Relaxed structures from a DFT study of F on O's site in amorphous InGaZnO4 of low density (5.24 g/cm³)

They can include metastable forms and reference structures, such as a clean host or a free molecule. Learned potentials proposed many of the starting structures, and made any amorphous part.

A periodic cell (FGa24In24O95Zn24, charge +1), relaxed in r2SCAN:
168
Lattice="13.1051 0 0 0 13.1051 0 0 0 13.1051" pbc="T T T"
Zn 10.699 4.561 0.13
Ga 9.715 7.663 0.136
O 5.702 12.639 0.081
Zn 4.973 1.885 0.177
O 0.262 10.469 0.247
O 5.17 4.074 0.326
O 1.304 5.42 0.298
O 11.461 8.144 0.348
O 9.33 5.907 0.501
Zn 7.561 10.155 0.545
In 2.523 7.103 0.611
O 5.671 9.474 0.586
Ga 4.675 11.067 0.588
Zn 12.444 12.09 0.677
O 3.161 1.385 0.782
O 2.864 11.306 0.868
O 10.81 0.096 0.962
O 6.626 6.657 1.132
O 8.753 8.795 1.215
O 8.139 11.909 1.282
O 6.354 2.009 1.598
O 10.194 3.256 1.615
Ga 0.47 4.327 1.581
O 12.004 5.421 1.758
In 1.496 0.842 1.871
Zn 11.544 1.819 1.934
Ga 8.114 5.98 1.885
Zn 5.494 8.013 1.869
O 1.291 8.233 1.99
Zn 1.404 10.317 2.001
O 0.24 2.545 2.107
Ga 5.612 3.723 2.051
In 12.512 7.465 2.098
In 6.493 13.015 2.194
O 3.784 6.999 2.28
Ga 9.551 12.683 2.304
In 8.385 2.651 2.459
Zn 9.936 9.388 2.534
O 5.092 11.457 2.483
O 0.296 12.144 2.484
O 7.269 4.418 2.554
O 8.272 0.731 3.134
O 1.283 4.971 3.196
In 10.774 4.717 3.347
O 4.412 3.796 3.394
O 9.178 6.219 3.362
O 11.387 8.559 3.408
O 10.15 11.226 3.359
O 10.946 0.777 3.483
Zn 3.216 5.372 3.454
O 2.519 10.228 3.616
O 2.493 0.619 3.655
O 5.561 8.576 3.805
In 3.29 8.362 3.886
In 3.637 12.044 3.918
Zn 5.894 10.42 4.05
O 5.4 0.587 4.071
In 12.174 12.307 4.14
O 7.35 11.609 4.23
O 9.206 3.452 4.28
O 8.703 8.912 4.393
O 11.927 3.457 4.671
Ga 0.502 4.252 4.719
Zn 8.129 5.003 4.691
O 11.781 6.091 4.725
Ga 8.893 10.739 4.68
Zn 10.466 2.015 4.909
In 4.654 2.351 4.939
O 3.337 6.625 4.976
In 10.315 7.585 4.975
Zn 7.029 7.965 4.952
Ga 1.769 1.284 5.215
O 1.934 3.121 5.226
In 7.171 0.345 5.302
O 6.718 6.067 5.411
O 4.492 10.896 5.448
O 0.248 0.419 5.561
O 9.143 0.955 6.028
O 6.629 2.337 6.026
Zn 4.81 5.95 5.966
O 11.584 11.693 5.977
O 9.424 5.903 6.149
O 3.345 1.012 6.162
O 4.297 3.992 6.309
In 11.388 5.023 6.509
O 8.891 11.052 6.464
O 0.489 4.77 6.555
Ga 2.446 4.017 6.873
O 10.495 8.639 6.93
Zn 10.034 12.537 6.896
F 10.399 3.193 6.974
O 7.421 8.362 6.959
O 6.273 12.585 7.032
Ga 4.834 11.422 7.133
Ga 12.863 12.598 7.16
In 8.436 2.488 7.315
In 7.752 6.244 7.388
Ga 8.864 9.463 7.398
Zn 5.652 3.4 7.538
O 2.665 5.58 7.822
O 5.454 6.541 7.83
O 0.27 10.939 7.867
Ga 2.86 0.899 7.953
In 12.209 9.301 7.955
O 7.412 4.203 8.061
O 11.316 0.069 8.203
Zn 0.678 5.964 8.165
Zn 5.691 8.39 8.191
O 1.138 0.257 8.301
O 2.343 2.724 8.267
O 0.552 7.867 8.274
O 5.218 10.175 8.429
O 3.849 12.468 8.374
O 11.518 5.669 8.491
Ga 6.16 0.369 8.614
O 5.021 1.846 8.636
O 7.863 1.047 8.735
Ga 4.029 5.952 8.954
O 8.461 10.137 9.044
O 12.385 2.842 9.086
O 8.647 6.608 9.289
Ga 11.306 1.406 9.4
Zn 1.163 11.707 9.408
Ga 1.037 3.15 9.495
O 9.774 2.58 9.577
Zn 11.017 4.139 9.65
O 4.942 4.494 9.673
O 3.535 7.531 9.775
O 11.162 9.06 9.838
Zn 6.675 10.442 9.793
O 1.01 4.946 9.922
Zn 7.054 4.654 9.96
In 10.772 6.992 9.968
In 1.532 8.079 10.11
Zn 4.172 11.806 10.188
O 6.101 12.427 10.18
Ga 5.092 2.757 10.272
O 6.313 8.461 10.269
Ga 8.303 1.783 10.381
O 0.813 10.064 10.527
Ga 7.689 7.339 10.693
O 6.909 2.885 10.798
In 9.506 10.132 10.775
O 2.357 12.331 10.872
O 1.193 2.266 11.093
O 12.903 7.366 11.128
O 11.468 0.99 11.199
O 10.989 5.279 11.26
O 4.36 1.677 11.466
O 6.969 5.841 11.459
O 9.213 8.068 11.495
In 4.54 8.468 11.478
O 4.27 10.531 11.639
O 8.473 0.479 11.666
In 0.044 5.349 11.702
O 7.657 10.735 11.704
In 12.313 9.362 11.885
Ga 7.003 12.464 11.885
In 2.484 0.93 12.002
O 10.871 11.035 11.974
Ga 12.774 1.911 12.107
O 2.381 8.496 12.14
In 2.074 10.626 12.177
Zn 10.244 12.902 12.202
O 4.339 6.756 12.583
O 12.427 3.578 12.819
Ga 5.772 5.696 12.865
O 0.482 0.54 13.09

A periodic cell (FGa24In24O95Zn24, charge +1), relaxed in HSE06:
168
Lattice="13.1051 0 0 0 13.1051 0 0 0 13.1051" pbc="T T T"
Zn 10.695 4.557 0.127
Ga 9.696 7.672 0.127
O 5.711 12.616 0.068
Zn 4.927 1.982 0.185
O 0.265 10.484 0.215
O 1.306 5.423 0.311
O 11.436 8.156 0.323
O 5.141 4.109 0.373
O 9.328 5.917 0.501
Zn 7.565 10.166 0.545
In 2.509 7.12 0.616
O 5.686 9.496 0.617
Ga 4.686 11.066 0.588
Zn 12.471 12.107 0.681
O 3.151 1.366 0.772
O 2.877 11.258 0.855
O 10.81 0.081 0.957
O 6.618 6.644 1.169
O 8.752 8.798 1.212
O 8.123 11.92 1.286
O 6.343 2.032 1.59
O 10.189 3.263 1.615
Ga 0.481 4.351 1.61
O 12.008 5.427 1.771
In 1.493 0.872 1.869
Zn 11.537 1.827 1.925
Ga 8.124 5.976 1.886
Zn 5.485 8.021 1.869
O 1.239 8.239 1.92
Zn 1.414 10.294 1.984
O 0.24 2.56 2.077
Ga 5.622 3.739 2.083
In 12.482 7.479 2.053
In 6.485 13.049 2.167
O 3.753 7.049 2.298
Ga 9.543 12.679 2.292
In 8.393 2.66 2.458
O 5.086 11.503 2.487
O 0.312 12.16 2.485
O 7.285 4.415 2.554
Zn 9.92 9.384 2.551
O 8.272 0.745 3.098
O 1.283 4.965 3.229
O 10.142 11.228 3.349
O 4.425 3.816 3.424
In 10.781 4.723 3.355
O 9.189 6.215 3.356
O 11.375 8.527 3.394
O 10.947 0.781 3.471
Zn 3.209 5.402 3.47
O 2.495 0.619 3.643
O 2.529 10.209 3.615
O 5.581 8.608 3.817
In 3.353 8.388 3.934
In 3.612 12.035 3.896
Zn 5.897 10.465 4.037
O 5.423 0.618 4.064
In 12.185 12.336 4.124
O 9.21 3.46 4.268
O 7.373 11.62 4.251
O 8.724 8.919 4.411
O 11.925 3.452 4.647
Ga 0.482 4.264 4.749
Zn 8.148 5.021 4.689
Ga 8.912 10.748 4.691
O 11.766 6.076 4.754
Zn 10.459 2.019 4.893
In 4.677 2.354 4.946
O 3.366 6.652 4.992
In 10.33 7.587 4.98
Zn 7.045 7.967 4.955
Ga 1.777 1.288 5.203
In 7.164 0.35 5.293
O 1.904 3.123 5.254
O 6.726 6.071 5.417
O 4.484 10.934 5.435
O 0.279 0.394 5.552
O 11.573 11.727 5.938
O 9.128 0.964 6.016
O 6.632 2.334 6.029
Zn 4.822 5.931 5.974
O 3.344 1.033 6.157
O 9.419 5.921 6.154
O 4.301 3.974 6.315
In 11.368 5.038 6.534
O 8.913 11.04 6.474
O 0.446 4.764 6.576
Ga 2.459 3.976 6.886
O 10.511 8.636 6.926
Zn 10.031 12.551 6.887
F 10.371 3.213 6.981
O 7.438 8.348 6.965
O 6.282 12.593 7.028
Ga 4.842 11.435 7.124
Ga 12.849 12.577 7.143
In 8.421 2.481 7.303
In 7.751 6.235 7.386
Ga 8.879 9.452 7.393
Zn 5.658 3.395 7.551
O 2.666 5.536 7.825
O 5.448 6.542 7.829
Ga 2.834 0.868 7.934
O 0.211 10.916 7.87
In 12.213 9.252 7.979
O 7.425 4.199 8.052
O 11.318 0.078 8.189
Zn 0.692 5.948 8.167
Zn 5.713 8.393 8.178
O 1.133 0.211 8.281
O 2.336 2.691 8.275
O 0.568 7.849 8.288
O 5.229 10.178 8.403
O 3.854 12.472 8.362
O 11.479 5.67 8.507
Ga 6.18 0.368 8.612
O 5.056 1.844 8.649
O 7.877 1.058 8.735
Ga 4.031 5.939 8.944
O 8.467 10.103 9.044
O 12.394 2.828 9.103
O 8.604 6.571 9.307
Ga 11.313 1.394 9.405
Zn 1.136 11.685 9.406
Ga 1.041 3.142 9.506
O 9.795 2.565 9.617
Zn 11.033 4.126 9.668
O 4.953 4.487 9.659
O 3.511 7.491 9.786
O 11.155 9.005 9.843
Zn 6.679 10.436 9.787
O 0.999 4.932 9.934
Zn 7.066 4.657 9.966
In 10.729 6.966 9.981
In 1.524 8.065 10.125
Zn 4.174 11.799 10.177
O 6.107 12.422 10.17
Ga 5.112 2.755 10.27
O 6.292 8.456 10.263
Ga 8.313 1.781 10.386
O 0.819 10.047 10.523
Ga 7.657 7.335 10.698
O 6.925 2.889 10.8
In 9.502 10.105 10.766
O 2.362 12.32 10.875
O 1.207 2.248 11.091
O 11.498 0.961 11.193
O 12.931 7.363 11.163
O 10.995 5.292 11.265
In 4.514 8.454 11.449
O 4.341 1.726 11.476
O 6.937 5.849 11.475
O 9.181 8.058 11.489
O 4.271 10.506 11.617
O 8.473 0.467 11.656
In 0.049 5.349 11.712
O 7.67 10.732 11.693
In 12.317 9.362 11.879
O 10.87 11.018 11.923
Ga 7.007 12.453 11.877
In 2.491 0.918 11.994
Ga 12.784 1.911 12.096
O 2.386 8.492 12.131
In 2.083 10.612 12.166
Zn 10.255 12.888 12.191
O 4.347 6.797 12.626
O 12.415 3.578 12.78
Ga 5.761 5.715 12.891
O 0.493 0.557 13.096

A periodic cell (FGa24In24O95Zn24, charge -1), relaxed in r2SCAN:
168
Lattice="13.1051 0 0 0 13.1051 0 0 0 13.1051" pbc="T T T"
Zn 5.058 1.847 0.106
Zn 10.647 4.591 0.073
Ga 9.65 7.646 0.128
O 5.767 12.701 0.095
O 0.295 10.44 0.234
O 5.206 4.027 0.293
O 1.292 5.353 0.426
O 11.353 8.245 0.37
O 9.262 5.898 0.53
O 5.636 9.48 0.541
In 2.456 7.127 0.584
Zn 7.591 10.138 0.571
Ga 4.674 11.158 0.565
Zn 12.415 12.035 0.629
O 3.252 1.366 0.687
O 2.854 11.459 0.891
O 10.825 0.02 0.961
O 0.267 2.482 1.177
O 6.547 6.612 1.168
O 8.688 8.717 1.304
O 8.14 11.854 1.353
O 10.183 3.233 1.526
O 6.382 2.008 1.606
O 11.955 5.474 1.613
In 1.599 0.633 1.676
Ga 0.437 4.335 1.843
Ga 8.062 5.988 1.928
Zn 5.488 8.037 1.878
O 1.245 8.286 1.946
Ga 5.605 3.716 2.037
In 12.499 7.48 1.976
Zn 1.409 10.325 1.99
Zn 11.676 1.964 2.111
In 6.526 13.01 2.217
O 3.748 7.115 2.269
Ga 9.595 12.636 2.299
In 8.398 2.641 2.396
O 5.12 11.438 2.463
O 0.279 12.079 2.463
O 7.258 4.397 2.592
Zn 9.875 9.208 2.699
O 8.322 0.732 3.13
In 10.749 4.689 3.235
O 4.338 3.852 3.312
O 1.299 5.207 3.287
O 12.492 3.463 3.402
O 9.15 6.177 3.406
O 10.175 11.16 3.379
O 2.456 0.676 3.541
O 10.979 0.755 3.457
Zn 3.217 5.484 3.459
O 11.362 8.274 3.504
O 2.546 10.288 3.601
O 5.615 8.632 3.795
In 3.359 8.452 3.914
In 3.662 12.116 3.907
O 5.322 0.555 4.018
Zn 5.932 10.476 4.09
In 12.179 12.268 4.131
O 9.297 3.429 4.226
O 7.386 11.657 4.313
O 8.776 8.9 4.47
Zn 8.079 4.904 4.731
Ga 8.926 10.755 4.747
In 4.524 2.392 4.836
Ga 0.346 4.42 4.761
Zn 10.252 1.815 4.896
O 11.683 5.574 4.972
O 3.357 6.731 5.001
Zn 7.043 7.963 4.971
Ga 1.685 1.341 5.099
In 10.329 7.377 5.106
O 1.832 3.155 5.152
In 7.122 0.473 5.302
O 6.639 6.043 5.377
O 0.357 0.227 5.509
O 4.508 10.956 5.457
O 6.502 2.471 5.673
F 11.714 2.692 5.899
Zn 4.743 5.928 6.014
O 11.46 11.812 5.977
O 3.254 1.03 6.083
O 9.023 0.965 6.134
O 9.286 5.897 6.216
O 4.212 3.996 6.311
O 8.92 10.998 6.543
O 0.524 4.715 6.616
In 10.996 4.571 6.787
Ga 2.355 4.022 6.874
O 7.392 8.37 6.923
Zn 9.927 12.579 7.01
O 10.514 8.516 7.069
Ga 4.838 11.52 7.139
O 6.301 12.661 7.055
Ga 12.767 12.623 7.15
Zn 5.79 3.317 7.295
In 7.55 6.28 7.387
Ga 8.85 9.383 7.411
In 8.949 2.743 7.578
Ga 2.724 0.896 7.864
O 2.623 5.564 7.902
O 5.364 6.568 7.88
O 0.179 10.946 7.851
O 7.301 4.256 8.111
In 12.234 9.253 8.069
Zn 0.554 5.919 8.197
O 11.266 0.123 8.269
O 1.029 0.269 8.287
O 2.333 2.712 8.307
O 3.771 12.528 8.316
O 0.561 7.83 8.43
O 11.524 5.591 8.539
Zn 5.229 8.382 8.468
O 5.174 10.256 8.454
Ga 6.347 0.488 8.612
O 5.183 1.93 8.578
O 8.024 1.195 8.768
Ga 3.974 5.893 9.035
O 12.413 2.87 9.098
O 8.504 10.065 9.082
O 8.491 6.704 9.264
Zn 1.138 11.71 9.369
Ga 11.425 1.401 9.548
Ga 1.051 3.195 9.576
In 10.537 6.98 9.73
Zn 6.715 10.469 9.723
O 3.653 7.618 9.761
O 9.906 2.623 9.862
O 4.846 4.571 9.966
Zn 6.966 4.702 9.981
O 0.979 4.992 9.998
O 11.203 8.953 9.953
Zn 11.225 4.13 10.106
Zn 4.228 11.883 10.122
O 6.199 12.461 10.118
Ga 5.129 2.781 10.223
In 1.667 8.118 10.191
O 6.245 8.562 10.335
Ga 8.35 1.854 10.484
O 0.854 10.083 10.51
Ga 7.598 7.409 10.721
In 9.522 10.13 10.829
O 2.39 12.36 10.761
O 6.93 2.932 10.856
O 1.239 2.367 11.206
O 11.666 0.903 11.293
O 10.967 5.7 11.302
O 4.47 1.587 11.367
O 6.948 5.891 11.486
O 9.075 8.141 11.547
O 0.259 7.463 11.566
O 8.502 0.491 11.712
In 4.639 8.615 11.716
O 4.336 10.723 11.687
O 7.672 10.754 11.737
In 0.054 5.425 11.814
In 2.554 0.963 11.891
In 12.352 9.323 11.895
O 10.929 11.041 11.945
Ga 7.026 12.478 11.867
O 12.024 3.606 12.166
O 2.579 8.694 12.243
In 2.068 10.77 12.17
Zn 10.309 12.934 12.191
Ga 12.882 1.948 12.351
O 4.286 6.745 12.567
Ga 5.71 5.68 12.848
O 0.631 0.285 12.936

A periodic cell (FGa24In24O95Zn24, charge -1), relaxed in HSE06:
168
Lattice="13.1051 0 0 0 13.1051 0 0 0 13.1051" pbc="T T T"
Zn 5.035 1.874 0.116
Zn 10.652 4.593 0.076
Ga 9.648 7.66 0.123
O 5.776 12.681 0.082
O 0.292 10.454 0.204
O 5.198 4.039 0.316
O 11.352 8.248 0.341
O 1.281 5.387 0.426
O 9.267 5.913 0.522
O 5.636 9.479 0.542
In 2.456 7.14 0.599
Zn 7.589 10.14 0.56
Ga 4.684 11.15 0.558
O 3.245 1.334 0.693
Zn 12.444 12.052 0.653
O 2.87 11.395 0.874
O 10.81 13.075 0.953
O 0.285 2.511 1.214
O 6.547 6.602 1.186
O 8.699 8.73 1.292
O 8.116 11.848 1.366
O 10.179 3.251 1.534
O 6.381 2.011 1.604
O 11.957 5.497 1.633
In 1.574 0.71 1.7
Ga 0.438 4.367 1.849
Ga 8.071 5.975 1.914
Zn 5.488 8.036 1.881
O 1.216 8.295 1.909
Ga 5.616 3.714 2.05
In 12.479 7.505 1.953
Zn 1.428 10.328 1.984
Zn 11.679 2.02 2.142
In 6.524 13.027 2.206
O 3.733 7.147 2.285
Ga 9.581 12.625 2.283
In 8.411 2.646 2.405
O 5.124 11.461 2.459
O 0.296 12.1 2.473
O 7.272 4.388 2.578
Zn 9.863 9.219 2.709
O 8.33 0.739 3.099
O 4.359 3.853 3.331
In 10.749 4.721 3.251
O 1.313 5.191 3.298
O 10.991 0.778 3.449
O 12.474 3.5 3.416
O 9.146 6.183 3.394
O 10.17 11.173 3.378
O 2.458 0.662 3.543
Zn 3.224 5.498 3.474
O 11.353 8.265 3.49
O 2.565 10.28 3.609
O 5.629 8.654 3.798
In 3.397 8.47 3.941
In 3.664 12.116 3.89
O 5.33 0.563 4.016
Zn 5.935 10.506 4.085
In 12.184 12.303 4.122
O 9.299 3.446 4.221
O 7.4 11.67 4.334
O 8.788 8.915 4.474
Zn 8.087 4.936 4.726
In 4.537 2.389 4.845
Ga 0.354 4.412 4.769
Ga 8.94 10.768 4.755
Zn 10.252 1.829 4.896
O 11.66 5.591 4.999
O 3.378 6.754 5.008
Zn 7.051 7.966 4.974
Ga 1.698 1.326 5.105
In 10.34 7.396 5.11
O 1.821 3.134 5.155
In 7.111 0.464 5.312
O 6.633 6.048 5.387
O 0.371 0.217 5.511
O 4.506 10.983 5.452
O 6.489 2.446 5.698
F 11.701 2.723 5.91
O 11.458 11.84 5.949
Zn 4.739 5.924 6.035
O 3.262 1.035 6.086
O 9.011 0.973 6.124
O 9.266 5.934 6.207
O 4.208 3.988 6.309
O 8.941 10.998 6.548
O 0.567 4.734 6.596
In 10.924 4.591 6.776
Ga 2.357 4.007 6.875
O 7.418 8.362 6.913
O 10.534 8.534 7.034
Zn 9.932 12.595 7.001
Ga 4.837 11.522 7.139
Ga 12.764 12.603 7.142
O 6.301 12.657 7.062
Zn 5.781 3.311 7.309
In 7.538 6.288 7.391
Ga 8.863 9.38 7.397
In 8.927 2.743 7.572
Ga 2.716 0.88 7.858
O 2.636 5.53 7.926
O 5.36 6.571 7.895
O 0.141 10.924 7.852
O 7.291 4.269 8.11
In 12.24 9.217 8.066
Zn 0.557 5.908 8.184
O 11.274 0.116 8.269
O 1.036 0.231 8.274
O 2.319 2.69 8.302
O 3.775 12.529 8.316
O 0.581 7.822 8.414
O 5.167 10.251 8.443
O 11.497 5.586 8.521
Zn 5.17 8.377 8.509
Ga 6.347 0.483 8.614
O 5.193 1.925 8.598
O 8.017 1.206 8.763
Ga 3.981 5.876 9.047
O 12.427 2.847 9.114
O 8.501 10.041 9.071
O 8.484 6.695 9.269
Zn 1.124 11.691 9.368
Ga 11.426 1.388 9.548
Ga 1.059 3.183 9.584
In 10.525 6.952 9.744
Zn 6.712 10.454 9.712
O 3.638 7.596 9.772
O 9.912 2.607 9.862
O 11.195 8.912 9.927
O 4.847 4.556 9.977
Zn 6.963 4.692 9.99
O 0.956 4.976 9.998
Zn 11.237 4.119 10.075
Zn 4.223 11.878 10.123
O 6.2 12.453 10.113
Ga 5.137 2.77 10.238
In 1.659 8.105 10.185
O 6.23 8.553 10.35
Ga 8.358 1.845 10.48
O 0.866 10.064 10.501
Ga 7.587 7.403 10.718
In 9.516 10.1 10.804
O 2.384 12.345 10.78
O 6.939 2.921 10.858
O 1.256 2.351 11.207
O 11.672 0.907 11.295
O 10.974 5.666 11.288
O 4.451 1.601 11.382
O 6.933 5.894 11.492
O 0.229 7.462 11.525
O 9.066 8.13 11.54
O 8.505 0.474 11.693
In 4.633 8.609 11.732
O 4.334 10.699 11.674
O 7.687 10.749 11.725
In 0.057 5.432 11.809
In 2.55 0.942 11.905
In 12.353 9.33 11.877
O 10.93 11.022 11.869
Ga 7.032 12.465 11.856
O 12.056 3.616 12.197
O 2.57 8.667 12.226
In 2.076 10.739 12.163
Zn 10.322 12.91 12.178
Ga 12.888 1.956 12.34
O 4.292 6.76 12.6
Ga 5.709 5.684 12.861
O 0.629 0.325 12.967
